Relaxed point defects in KNbS2 (P63/mmc)

Each is one defect in a periodic cell, named by the atoms that it adds and removes. Nearby atoms may have rearranged, and its site needn't be the most stable one. Unless it was free, the lattice is the bulk crystal's, which may come from another functional.

One Nb vacancy (K18Nb17S36, charge +1), loosely relaxed in r2SCAN+rVV10:
71
Lattice="10.3402 0 0 5.1701 8.9549 0 0 0 15.4846" pbc="T T T"
K 5.166 2.977 0
K 0.015 0.004 0.117
S 10.332 2.13 2.31
S 8.627 4.98 2.312
S 12.055 4.986 2.327
S 7 7.883 2.318
S 10.347 7.942 2.333
S 13.707 7.906 2.32
S 3.414 1.963 2.358
S 6.911 1.972 2.354
S 5.169 4.991 2.353
Nb 5.161 2.973 3.869
Nb 8.652 3.05 3.869
Nb 12.003 3.042 3.866
Nb 6.969 5.962 3.868
Nb 10.339 5.965 3.869
Nb 13.718 5.984 3.863
Nb 8.636 8.866 3.872
Nb 12.047 8.879 3.874
S 3.411 1.969 5.381
S 6.914 1.973 5.385
S 10.332 2.125 5.422
S 5.167 4.99 5.383
S 8.628 4.978 5.426
S 12.056 4.986 5.408
S 7.006 7.879 5.427
S 10.348 7.941 5.409
S 13.707 7.909 5.416
K 0.013 0.01 7.619
K 5.166 2.979 7.738
K 1.729 2.989 7.763
K 8.606 2.978 7.769
K 3.453 5.973 7.758
K 6.887 5.959 7.769
K 10.344 5.964 7.761
K 8.62 8.953 7.763
K 12.075 8.954 7.76
S 1.722 0.991 10.069
S 5.175 0.994 10.075
S 8.629 0.989 10.071
S 3.452 3.98 10.075
S 6.892 3.976 10.077
S 10.342 3.978 10.077
S 5.174 6.976 10.068
S 8.62 6.963 10.076
S 12.067 6.964 10.076
Nb 0.009 0.005 11.611
Nb 3.451 0.005 11.611
Nb 6.906 0.005 11.611
Nb 1.731 2.986 11.611
Nb 5.175 2.987 11.611
Nb 8.624 2.984 11.612
Nb 3.458 5.977 11.611
Nb 6.896 5.976 11.611
Nb 10.348 5.973 11.611
S 5.174 0.996 13.148
S 3.451 3.981 13.147
S 6.891 3.978 13.146
S 10.343 3.98 13.146
S 8.618 6.964 13.146
S 12.067 6.965 13.146
S 1.721 0.992 13.153
S 8.629 0.99 13.154
S 5.173 6.977 13.151
K 1.729 2.984 15.458
K 8.607 2.982 15.453
K 3.456 5.973 15.461
K 6.883 5.962 15.454
K 10.341 5.973 15.461
K 8.625 8.951 15.462
K 12.072 8.952 15.465

One Nb vacancy (K18Nb17S36, charge -1, atomic moments summing to 1.6 μB), relaxed in r2SCAN+rVV10:
71
Lattice="10.3402 0 0 5.1701 8.9549 0 0 0 15.4846" pbc="T T T"
K 1.727 2.982 0.008
K 5.17 2.981 0.023
K 8.611 2.98 0.005
K 3.452 5.971 0.007
K 6.887 5.964 0.005
K 10.343 5.97 0.007
K 8.618 8.953 0.009
K 12.07 8.952 0.008
K 0.009 0.004 0.18
S 3.432 1.977 2.344
S 6.907 1.972 2.344
S 10.332 2.109 2.316
S 5.165 4.989 2.344
S 8.629 4.979 2.316
S 12.057 4.977 2.324
S 6.99 7.889 2.316
S 10.341 7.95 2.327
S 13.699 7.903 2.315
Nb 5.169 2.979 3.869
Nb 8.643 3.041 3.869
Nb 12.026 3.027 3.869
Nb 6.958 5.956 3.869
Nb 10.339 5.965 3.869
Nb 13.725 5.967 3.869
Nb 8.635 8.895 3.869
Nb 12.038 8.895 3.869
S 3.432 1.977 5.394
S 6.907 1.972 5.393
S 10.332 2.109 5.421
S 5.165 4.989 5.393
S 8.629 4.979 5.421
S 12.057 4.977 5.414
S 6.991 7.888 5.422
S 10.341 7.95 5.411
S 13.699 7.903 5.422
K 0.009 0.004 7.558
K 1.727 2.982 7.73
K 5.17 2.98 7.715
K 8.611 2.979 7.734
K 3.452 5.971 7.732
K 6.888 5.963 7.734
K 10.344 5.97 7.731
K 8.618 8.953 7.73
K 12.071 8.952 7.731
S 1.72 0.991 10.064
S 5.175 0.995 10.07
S 8.631 0.99 10.064
S 3.452 3.98 10.07
S 6.895 3.979 10.072
S 10.344 3.98 10.071
S 5.175 6.977 10.063
S 8.62 6.965 10.071
S 12.069 6.965 10.072
Nb 0.009 0.004 11.611
Nb 3.451 0.005 11.611
Nb 6.907 0.006 11.611
Nb 1.731 2.985 11.611
Nb 5.177 2.988 11.611
Nb 8.626 2.984 11.611
Nb 3.46 5.978 11.611
Nb 6.897 5.977 11.611
Nb 10.349 5.974 11.611
S 1.72 0.991 13.159
S 5.175 0.995 13.152
S 8.631 0.99 13.159
S 3.452 3.98 13.152
S 6.895 3.979 13.151
S 10.344 3.98 13.151
S 5.175 6.977 13.159
S 8.62 6.965 13.151
S 12.069 6.965 13.15

One Nb vacancy (K18Nb17S36, charge -3), relaxed in r2SCAN+rVV10:
71
Lattice="10.3402 0 0 5.1701 8.9549 0 0 0 15.4846" pbc="T T T"
K 10.352 5.978 0.048
K 3.437 0.003 0.064
K 6.896 0.001 0.056
K 1.726 2.972 0.062
K 5.177 2.985 0.057
K 8.612 2.981 0.054
K 3.454 5.964 0.053
K 6.89 5.962 0.053
K 5.171 8.953 0.254
S 3.447 1.987 2.334
S 6.904 1.977 2.337
S 10.327 2.091 2.321
S 5.167 4.987 2.339
S 8.634 4.98 2.315
S 12.058 4.964 2.319
S 6.975 7.89 2.32
S 13.69 7.896 2.313
S 10.331 7.962 2.325
Nb 5.176 2.985 3.869
Nb 8.623 3.047 3.868
Nb 12.053 3.011 3.869
Nb 6.957 5.932 3.869
Nb 13.729 5.94 3.868
Nb 10.337 5.962 3.869
Nb 8.631 8.93 3.869
Nb 12.024 8.916 3.868
S 3.447 1.988 5.404
S 6.905 1.976 5.4
S 10.328 2.091 5.416
S 5.167 4.987 5.399
S 8.633 4.98 5.423
S 12.058 4.964 5.418
S 6.977 7.889 5.419
S 13.691 7.895 5.424
S 10.332 7.962 5.412
K 5.172 8.953 7.484
K 3.438 0.003 7.674
K 6.898 -0.001 7.681
K 1.725 2.971 7.676
K 5.178 2.984 7.68
K 8.613 2.98 7.683
K 3.454 5.964 7.685
K 6.89 5.96 7.686
K 10.352 5.978 7.69
S 1.719 0.991 10.061
S 5.175 0.996 10.067
S 8.631 0.993 10.061
S 3.452 3.98 10.068
S 6.899 3.981 10.071
S 10.347 3.983 10.068
S 5.176 6.977 10.061
S 8.623 6.968 10.068
S 12.073 6.969 10.069
Nb 0.009 0.005 11.612
Nb 3.451 0.007 11.612
Nb 6.908 0.009 11.612
Nb 1.731 2.985 11.611
Nb 5.178 2.989 11.612
Nb 8.629 2.986 11.612
Nb 3.462 5.978 11.611
Nb 6.9 5.98 11.611
Nb 10.351 5.977 11.611
S 1.719 0.991 13.162
S 5.175 0.996 13.156
S 8.631 0.992 13.163
S 3.452 3.98 13.155
S 6.899 3.981 13.152
S 10.347 3.983 13.155
S 5.176 6.977 13.162
S 8.623 6.968 13.155
S 12.073 6.968 13.153

One Nb vacancy (K18Nb17S36, charge -2, atomic moments summing to 0.8 μB), relaxed in r2SCAN+rVV10:
71
Lattice="10.3402 0 0 5.1701 8.9549 0 0 0 15.4846" pbc="T T T"
K 1.73 2.987 0.027
K 5.161 2.971 0.042
K 8.6 2.979 0.022
K 3.457 5.978 0.031
K 6.882 5.958 0.023
K 10.343 5.968 0.021
K 12.078 8.95 0.032
K 8.618 8.951 0.029
K 0.017 0.012 0.22
S 3.423 1.972 2.345
S 6.903 1.972 2.343
S 10.329 2.127 2.301
S 5.167 4.976 2.338
S 8.627 4.984 2.308
S 12.061 4.984 2.319
S 6.994 7.883 2.31
S 10.346 7.948 2.317
S 13.715 7.913 2.323
Nb 5.165 2.974 3.869
Nb 12.026 3.038 3.869
Nb 8.62 3.06 3.869
Nb 6.946 5.929 3.869
Nb 10.335 5.965 3.869
Nb 13.743 5.953 3.869
Nb 8.646 8.886 3.869
Nb 12.034 8.898 3.869
S 3.423 1.972 5.393
S 6.903 1.972 5.394
S 10.329 2.127 5.437
S 5.166 4.976 5.4
S 8.627 4.984 5.431
S 12.062 4.984 5.419
S 6.995 7.883 5.428
S 10.346 7.947 5.421
S 13.715 7.913 5.415
K 0.017 0.012 7.517
K 1.73 2.987 7.71
K 5.161 2.971 7.695
K 8.6 2.979 7.716
K 3.456 5.978 7.706
K 6.882 5.958 7.715
K 10.343 5.967 7.717
K 12.079 8.949 7.705
K 8.618 8.951 7.709
S 1.721 0.992 10.063
S 5.176 0.994 10.069
S 8.632 0.99 10.063
S 3.453 3.983 10.069
S 6.892 3.978 10.071
S 10.343 3.979 10.071
S 5.175 6.979 10.063
S 8.619 6.964 10.071
S 12.069 6.966 10.071
Nb 0.01 0.006 11.611
Nb 3.451 0.005 11.611
Nb 6.908 0.006 11.611
Nb 1.731 2.986 11.611
Nb 5.176 2.987 11.611
Nb 8.625 2.984 11.611
Nb 3.461 5.979 11.611
Nb 6.896 5.977 11.611
Nb 10.348 5.974 11.611
S 1.722 0.992 13.159
S 5.176 0.993 13.153
S 8.632 0.99 13.16
S 3.453 3.982 13.153
S 6.893 3.978 13.151
S 10.343 3.979 13.151
S 5.175 6.979 13.16
S 8.62 6.964 13.151
S 12.069 6.965 13.151

One Nb vacancy (K18Nb17S36, charge -4, atomic moments summing to 0.8 μB), loosely relaxed in r2SCAN+rVV10:
71
Lattice="10.3402 0 0 5.1701 8.9549 0 0 0 15.4846" pbc="T T T"
K 8.611 2.977 0.05
K 6.89 5.96 0.049
K 10.346 5.973 0.039
K 3.435 0.001 0.061
K 1.723 2.971 0.059
K 5.175 2.981 0.052
K 3.454 5.963 0.05
K 12.07 8.952 0.054
K 5.172 8.949 0.24
S 3.445 1.985 2.332
S 6.902 1.978 2.335
S 10.328 2.085 2.316
S 5.168 4.983 2.337
S 8.63 4.977 2.315
S 12.057 4.965 2.316
S 6.974 7.891 2.314
S 13.695 7.898 2.31
S 10.334 7.958 2.319
Nb 5.173 2.983 3.869
Nb 8.62 3.042 3.868
Nb 12.054 3.014 3.868
Nb 6.951 5.932 3.87
Nb 13.729 5.936 3.869
Nb 10.336 5.962 3.869
Nb 8.637 8.927 3.869
Nb 12.02 8.917 3.868
S 3.444 1.985 5.405
S 6.902 1.978 5.402
S 10.328 2.088 5.423
S 5.167 4.983 5.402
S 8.63 4.978 5.423
S 12.056 4.966 5.422
S 6.972 7.892 5.422
S 13.693 7.896 5.431
S 10.333 7.959 5.418
K 5.171 8.952 7.496
K 1.725 2.97 7.678
K 5.176 2.98 7.686
K 8.613 2.978 7.687
K 3.453 5.962 7.688
K 6.888 5.96 7.689
K 10.347 5.972 7.697
K 8.606 8.953 7.677
K 12.07 8.954 7.684
S 1.722 0.996 10.057
S 5.178 0.996 10.059
S 8.638 0.993 10.05
S 3.455 3.983 10.06
S 6.902 3.986 10.063
S 10.349 3.984 10.066
S 5.175 6.984 10.051
S 8.624 6.974 10.067
S 12.071 6.972 10.067
Nb 0.012 0.004 11.612
Nb 3.456 0.015 11.611
Nb 6.913 0.015 11.611
Nb 1.738 2.986 11.612
Nb 5.178 2.98 11.612
Nb 8.63 2.976 11.611
Nb 3.464 5.983 11.611
Nb 6.89 5.989 11.611
Nb 10.35 5.977 11.611
S 1.722 0.996 13.166
S 5.176 0.995 13.166
S 8.638 0.993 13.172
S 3.455 3.985 13.161
S 6.901 3.986 13.16
S 10.349 3.984 13.156
S 5.175 6.983 13.173
S 8.623 6.974 13.155
S 12.071 6.972 13.155

One S vacancy (K18Nb18S35, charge -2), loosely relaxed in r2SCAN+rVV10:
71
Lattice="10.3402 0 0 5.1701 8.9549 0 0 0 15.4846" pbc="T T T"
K 6.902 0.005 0.029
K 5.157 2.975 0.038
K 6.889 5.962 0.029
K 10.341 5.997 0.016
K 13.781 5.971 0.035
K 8.625 8.951 0.025
K 10.354 0.051 0.079
K 8.682 2.974 0.074
K 12.007 2.97 0.057
S 3.385 1.984 2.312
S 6.941 2.011 2.31
S 5.164 4.968 2.32
S 8.642 4.982 2.304
S 12.022 4.967 2.302
S 6.891 7.968 2.311
S 10.352 7.979 2.329
S 13.818 7.979 2.318
Nb 11.938 2.978 3.825
Nb 6.918 0.009 3.865
Nb 5.155 2.975 3.857
Nb 8.67 3.042 3.864
Nb 6.895 5.962 3.857
Nb 10.327 5.977 3.866
Nb 13.772 5.954 3.862
Nb 5.208 8.91 3.893
Nb 8.597 8.936 3.865
S 3.399 2 5.393
S 6.904 2.006 5.401
S 10.313 1.957 5.364
S 12.053 4.948 5.406
S 5.159 4.959 5.397
S 8.607 4.975 5.414
S 6.899 7.935 5.418
S 13.786 7.94 5.414
S 10.347 7.973 5.405
K 6.908 0.007 7.712
K 5.161 2.968 7.696
K 8.622 2.979 7.697
K 12.039 2.972 7.692
K 3.444 5.958 7.71
K 6.877 5.953 7.721
K 10.336 5.984 7.711
K 5.168 8.952 7.7
K 8.614 8.951 7.707
S 1.729 0.997 10.068
S 5.18 0.999 10.069
S 8.628 1.001 10.071
S 3.448 3.978 10.067
S 6.895 3.977 10.074
S 10.343 3.983 10.067
S 5.174 6.966 10.076
S 8.618 6.965 10.071
S 12.075 6.966 10.069
Nb 0.011 0.01 11.615
Nb 3.456 0.008 11.612
Nb 6.907 0.007 11.613
Nb 1.729 2.992 11.617
Nb 5.172 2.992 11.622
Nb 8.629 2.992 11.616
Nb 3.456 5.971 11.624
Nb 6.9 5.974 11.622
Nb 10.35 5.977 11.615
S 1.728 0.998 13.165
S 5.179 0.994 13.161
S 8.629 1 13.166
S 3.442 3.978 13.17
S 6.904 3.973 13.169
S 10.345 3.987 13.159
S 5.174 6.979 13.173
S 8.62 6.971 13.157
S 12.071 6.973 13.161

One S vacancy (K18Nb18S35, charge -1, atomic moments summing to 0.8 μB), relaxed in r2SCAN+rVV10:
71
Lattice="10.3402 0 0 5.1701 8.9549 0 0 0 15.4846" pbc="T T T"
K 6.893 -0.001 0.02
K 5.167 2.975 0.028
K 12.015 2.968 0.043
K 6.892 5.969 0.021
K 10.339 5.993 0.011
K 13.783 5.973 0.025
K 8.626 8.949 0.016
K 10.347 0.064 0.075
K 8.675 2.969 0.061
S 3.395 1.987 2.312
S 6.936 2 2.313
S 5.168 4.972 2.316
S 8.637 4.973 2.307
S 12.03 4.96 2.306
S 6.887 7.976 2.317
S 10.344 7.969 2.329
S 13.805 7.98 2.317
Nb 11.977 2.974 3.845
Nb 6.903 0.005 3.861
Nb 5.161 2.979 3.855
Nb 8.66 3.02 3.864
Nb 6.893 5.964 3.858
Nb 10.33 5.962 3.862
Nb 13.775 5.959 3.857
Nb 5.189 8.916 3.893
Nb 8.599 8.951 3.861
S 3.415 2.002 5.394
S 6.905 2.001 5.401
S 10.323 1.964 5.364
S 5.163 4.964 5.391
S 8.607 4.968 5.411
S 12.059 4.95 5.402
S 6.902 7.94 5.42
S 13.778 7.943 5.417
S 10.34 7.965 5.401
K 3.449 0.004 7.717
K 6.897 0.006 7.717
K 10.34 0.002 7.71
K 5.164 2.975 7.705
K 8.627 2.978 7.71
K 12.044 2.974 7.707
K 3.446 5.957 7.716
K 6.881 5.955 7.724
K 10.341 5.979 7.718
S 1.726 0.998 10.074
S 5.175 1 10.075
S 8.623 0.999 10.075
S 3.45 3.981 10.075
S 6.896 3.979 10.076
S 10.344 3.984 10.073
S 5.172 6.968 10.077
S 8.616 6.967 10.072
S 12.071 6.969 10.073
Nb 0.008 0.008 11.618
Nb 3.454 0.007 11.615
Nb 6.904 0.008 11.616
Nb 1.73 2.991 11.616
Nb 5.177 2.992 11.622
Nb 8.626 2.992 11.617
Nb 3.456 5.975 11.621
Nb 6.898 5.975 11.621
Nb 10.348 5.979 11.613
S 1.727 0.999 13.161
S 5.175 0.995 13.156
S 8.624 1 13.164
S 3.444 3.978 13.166
S 6.904 3.976 13.168
S 10.344 3.986 13.158
S 5.173 6.979 13.168
S 8.62 6.969 13.152
S 12.068 6.97 13.154

One interstitial K atom (K19Nb18S36, charge +1), relaxed in r2SCAN+rVV10:
73
Lattice="10.3402 0 0 5.1701 8.9549 0 0 0 15.4846" pbc="T T T"
K 6.893 0.062 0.047
K 3.499 5.94 0.046
K 10.285 5.939 0.046
K 1.723 0.995 0.733
S 6.891 2.001 2.377
S 3.557 2.054 2.379
S 10.225 2.051 2.381
S 5.178 4.969 2.376
S 8.603 4.968 2.374
S 12.06 4.998 2.365
S 6.888 7.831 2.381
S 10.358 7.946 2.365
S 13.761 7.946 2.367
Nb 5.193 2.998 3.932
Nb 8.583 2.998 3.931
Nb 12.057 2.984 3.878
Nb 6.888 5.933 3.931
Nb 10.331 5.964 3.907
Nb 13.778 5.964 3.908
Nb 8.614 8.948 3.879
Nb 12.055 8.949 3.909
Nb 15.496 8.946 3.88
S 3.437 1.985 5.421
S 10.345 1.984 5.422
S 12.058 4.963 5.429
S 6.891 7.969 5.422
S 10.327 7.962 5.429
S 13.79 7.962 5.431
S 6.892 1.974 5.464
S 5.154 4.983 5.465
S 8.626 4.981 5.464
K 0.008 0.006 7.747
K 3.437 0.008 7.747
K 1.723 2.974 7.747
K 5.154 2.977 7.749
K 8.633 2.977 7.749
K 6.893 5.991 7.75
K 10.352 5.978 7.754
K 13.772 5.977 7.754
K 12.062 8.941 7.754
S 6.896 3.984 10.02
S 1.725 0.998 10.092
S 5.168 0.985 10.059
S 8.621 0.984 10.058
S 3.434 3.988 10.059
S 10.357 3.987 10.058
S 5.16 6.978 10.058
S 8.629 6.98 10.059
S 12.064 6.968 10.077
Nb 0.005 0.007 11.613
Nb 3.452 0.008 11.613
Nb 6.899 0.001 11.6
Nb 1.73 2.991 11.613
Nb 5.19 3.001 11.564
Nb 8.609 3.001 11.564
Nb 6.899 5.961 11.564
Nb 10.351 5.98 11.601
Nb 13.786 5.98 11.601
S 5.201 1.043 13.109
S 8.589 1.042 13.108
S 3.501 3.986 13.109
S 6.896 3.984 13.111
S 10.291 3.986 13.109
S 5.194 6.922 13.108
S 8.595 6.923 13.109
S 1.724 0.998 13.201
S 12.064 6.968 13.196
K 12.065 3.503 15.288
K 9.068 8.699 15.287
K 15.058 8.697 15.288
K 5.203 3.006 15.476
K 8.587 3.003 15.476
K 6.893 5.938 15.476

One interstitial Nb atom (K18Nb19S36, charge +1), loosely relaxed in r2SCAN+rVV10:
73
Lattice="10.3402 0 0 5.1701 8.9549 0 0 0 15.4846" pbc="T T T"
K 6.891 0.021 0.029
K 10.311 5.949 0.028
K 3.469 5.95 0.028
Nb 1.764 1.022 2.226
S 3.756 2.191 2.198
S 10.069 2.182 2.231
S 6.911 7.628 2.239
S 6.894 1.997 2.408
S 5.183 4.968 2.41
S 8.593 4.959 2.412
S 12.056 5.023 2.376
S 10.371 7.929 2.379
S 13.746 7.931 2.383
Nb 12.027 3.058 3.891
Nb 10.334 5.963 3.941
Nb 13.773 5.962 3.944
Nb 8.648 8.871 3.896
Nb 12.052 8.938 3.945
Nb 15.459 8.903 3.879
Nb 5.219 3.008 3.972
Nb 8.559 3.002 3.972
Nb 6.884 5.903 3.974
S 3.442 1.981 5.39
S 10.325 1.98 5.412
S 6.881 7.936 5.424
S 6.889 1.961 5.511
S 5.145 4.978 5.513
S 8.633 4.978 5.509
S 12.057 5.028 5.511
S 10.378 7.927 5.509
S 13.768 7.947 5.486
K 0.013 0.007 7.767
K 3.441 0.007 7.758
K 1.727 2.976 7.755
K 5.141 2.964 7.785
K 8.638 2.966 7.792
K 6.892 5.986 7.796
K 10.339 5.969 7.825
K 13.78 5.984 7.818
K 12.072 8.936 7.817
S 1.727 0.996 10.093
S 5.169 0.982 10.085
S 8.626 0.981 10.087
S 3.437 3.982 10.085
S 6.896 3.979 10.055
S 10.357 3.979 10.086
S 5.165 6.978 10.087
S 8.626 6.978 10.086
S 12.065 6.964 10.107
Nb 0.011 0.006 11.633
Nb 3.451 0.007 11.631
Nb 6.901 0 11.627
Nb 1.731 2.985 11.63
Nb 5.176 2.988 11.595
Nb 8.627 2.986 11.596
Nb 3.451 5.975 11.627
Nb 6.9 5.977 11.596
Nb 10.349 5.975 11.626
S 5.185 1.008 13.147
S 3.467 3.984 13.147
S 6.9 3.983 13.091
S 10.325 3.983 13.147
S 8.614 6.948 13.148
S 1.727 0.995 13.187
S 8.608 1.007 13.151
S 5.178 6.949 13.15
S 12.065 6.963 13.188
K 5.281 3.045 15.376
K 8.523 3.033 15.393
K 12.061 3.123 15.377
K 6.893 5.866 15.395
K 8.735 8.883 15.38
K 15.399 8.888 15.392

One interstitial Nb atom (K18Nb19S36, charge -1), loosely relaxed in r2SCAN+rVV10:
73
Lattice="10.3402 0 0 5.1701 8.9549 0 0 0 15.4846" pbc="T T T"
K 5.093 2.939 0.034
K 10.24 5.913 0.066
K 13.811 6.055 0.058
K 12.152 8.927 0.062
S 10.21 2.64 2.078
S 7.382 7.523 2.077
S 3.296 1.906 2.282
S 6.848 1.986 2.341
S 5.143 4.937 2.342
S 12.132 5.13 2.33
S 10.499 7.949 2.334
Nb 0.994 0.577 2.359
S 8.566 4.948 2.378
S 14.103 8.144 2.446
Nb 11.945 3.132 3.779
Nb 8.674 8.781 3.783
Nb 6.95 0.013 3.932
Nb 5.086 2.934 3.881
Nb 8.539 3.025 3.9
Nb 6.888 5.881 3.899
Nb 3.484 6.009 3.932
Nb 10.362 5.984 3.889
Nb 15.452 8.917 4.402
S 3.345 1.933 5.356
S 6.82 1.999 5.439
S 5.139 4.905 5.44
S 8.601 4.967 5.447
S 12.069 5.006 5.449
S 10.368 7.954 5.447
S 10.3 2.157 5.477
S 7.018 7.838 5.481
S 13.606 7.853 5.63
K 3.456 0.003 7.715
K 5.075 2.929 7.701
K 8.556 2.977 7.738
K 12.067 2.993 7.713
K 6.855 5.918 7.739
K 10.327 5.966 7.721
K 0.021 0.013 7.772
K 6.845 0.032 7.774
K 3.449 5.91 7.775
S 6.854 3.955 10.038
S 1.728 0.997 10.06
S 5.15 0.978 10.068
S 8.603 0.979 10.052
S 3.423 3.969 10.067
S 10.325 3.971 10.052
S 12.038 6.95 10.064
S 5.15 6.96 10.052
S 8.602 6.956 10.052
Nb 10.339 0 11.584
Nb 5.146 2.971 11.587
Nb 8.596 2.979 11.574
Nb 12.051 2.99 11.601
Nb 6.878 5.954 11.573
Nb 10.321 5.959 11.6
Nb 13.765 5.968 11.593
Nb 8.614 8.943 11.602
Nb 12.051 8.937 11.594
S 1.731 0.999 13.122
S 5.183 0.986 13.137
S 8.588 0.993 13.104
S 3.447 3.993 13.136
S 6.853 3.955 13.091
S 10.303 3.966 13.132
S 5.156 6.937 13.102
S 8.586 6.939 13.132
S 12.038 6.949 13.161
K 15.48 8.928 15.218
K 8.44 2.99 15.396
K 12.107 3.08 15.415
K 6.813 5.809 15.396
K 8.718 8.945 15.416

One interstitial Nb atom (K18Nb19S36, charge -3), loosely relaxed in r2SCAN+rVV10:
73
Lattice="10.3402 0 0 5.1701 8.9549 0 0 0 15.4846" pbc="T T T"
K 15.395 8.928 0.024
K 5.105 3.02 0.073
K 10.347 5.742 0.12
K 3.446 5.951 0.068
K 6.88 6.055 0.071
K 8.609 8.929 0.079
K 12.047 8.875 0.072
S 9.996 2.627 1.427
S 3.556 1.945 2.342
S 6.914 1.916 2.345
S 5.21 4.964 2.386
S 8.557 5.04 2.392
S 12.164 4.959 2.438
S 13.747 7.845 2.372
S 10.375 7.876 2.358
S 6.939 7.973 2.381
Nb 1.059 1.383 2.717
Nb 8.75 2.946 3.747
Nb 5.273 2.94 3.94
Nb 10.354 5.923 3.925
Nb 8.755 8.942 3.932
Nb 12.076 8.851 3.928
Nb 3.466 5.948 4.01
Nb 6.918 5.968 3.97
Nb 2.169 3.166 4.128
Nb 5.016 8.56 4.051
S 10.541 1.897 5.206
S 7.073 1.954 5.396
S 8.651 4.869 5.428
S 5.238 4.934 5.505
S 6.998 7.925 5.517
S 10.364 7.889 5.473
S 3.716 1.904 5.585
S 12.051 5.072 5.623
S 13.633 7.884 5.651
K 8.759 2.906 7.647
K 10.332 0.017 7.681
K 1.773 2.927 7.686
K 6.942 5.956 7.735
K 6.797 0.043 7.758
K 5.317 2.984 7.758
K 3.499 5.922 7.799
K 10.284 5.969 7.77
K 8.621 8.922 7.779
S 6.907 4.006 10.032
S 5.165 7.006 10.048
S 1.716 0.995 10.076
S 5.145 0.987 10.09
S 8.594 1.001 10.061
S 3.425 3.976 10.054
S 10.34 3.974 10.067
S 8.632 6.988 10.09
S 12.04 6.972 10.074
Nb 3.437 0.012 11.637
Nb 6.879 0.006 11.62
Nb 10.327 0.019 11.609
Nb 5.159 3 11.567
Nb 8.592 3.007 11.591
Nb 12.054 2.981 11.61
Nb 6.884 6.023 11.575
Nb 10.339 5.963 11.624
Nb 13.785 5.997 11.588
S 6.799 4.077 13.048
S 8.59 1.002 13.138
S 3.472 4.015 13.107
S 5.155 6.978 13.146
S 1.707 0.993 13.169
S 5.17 1.029 13.181
S 10.309 3.958 13.15
S 8.617 6.958 13.174
S 12.057 6.954 13.167
K 8.039 3.022 15.236
K 1.939 3.053 15.381

One interstitial Nb atom (K18Nb19S36, charge -2, atomic moments summing to 0.7 μB), loosely relaxed in r2SCAN+rVV10:
73
Lattice="10.3402 0 0 5.1701 8.9549 0 0 0 15.4846" pbc="T T T"
K 15.409 8.929 0.008
K 5.101 3.014 0.061
K 10.348 5.751 0.11
K 3.455 5.957 0.062
K 6.872 6.042 0.057
K 8.617 8.927 0.066
K 12.067 8.895 0.065
S 9.967 2.579 1.457
S 6.902 1.917 2.346
S 3.559 1.95 2.356
S 5.208 4.962 2.394
S 8.569 5.042 2.385
S 12.168 4.967 2.431
S 6.943 7.949 2.39
S 10.382 7.88 2.352
S 13.759 7.852 2.377
Nb 1.073 1.367 2.744
Nb 8.736 2.943 3.731
Nb 5.273 2.936 3.938
Nb 10.367 5.926 3.92
Nb 8.76 8.922 3.93
Nb 12.08 8.855 3.926
Nb 3.464 5.956 4.009
Nb 6.923 5.956 3.967
Nb 2.172 3.188 4.124
Nb 5.033 8.541 4.063
S 10.545 1.897 5.169
S 7.072 1.956 5.392
S 8.663 4.863 5.418
S 5.241 4.928 5.498
S 7.012 7.906 5.518
S 10.37 7.887 5.469
S 3.71 1.899 5.578
S 12.052 5.077 5.628
S 13.638 7.892 5.65
K 8.775 2.898 7.64
K 10.346 0.017 7.687
K 1.765 2.931 7.695
K 6.945 5.945 7.74
K 6.798 0.042 7.765
K 5.309 2.981 7.759
K 3.5 5.926 7.802
K 10.279 5.975 7.777
K 8.626 8.923 7.784
S 6.901 4.006 10.036
S 1.714 1 10.082
S 5.143 0.992 10.093
S 8.59 1.003 10.062
S 3.421 3.977 10.055
S 10.333 3.977 10.068
S 5.157 7.008 10.052
S 8.628 6.992 10.094
S 12.038 6.975 10.078
Nb 3.439 0.015 11.642
Nb 6.876 0.008 11.622
Nb 10.323 0.023 11.61
Nb 5.15 3.001 11.571
Nb 8.592 3.005 11.592
Nb 12.05 2.992 11.614
Nb 6.879 6.029 11.576
Nb 10.335 5.966 11.626
Nb 13.778 5.995 11.591
S 6.796 4.078 13.044
S 8.589 1.008 13.136
S 3.461 4.012 13.112
S 10.303 3.961 13.15
S 5.151 6.982 13.139
S 1.705 0.997 13.165
S 5.167 1.03 13.179
S 8.611 6.958 13.174
S 12.053 6.956 13.17
K 8.045 3.05 15.242
K 1.904 3.055 15.395
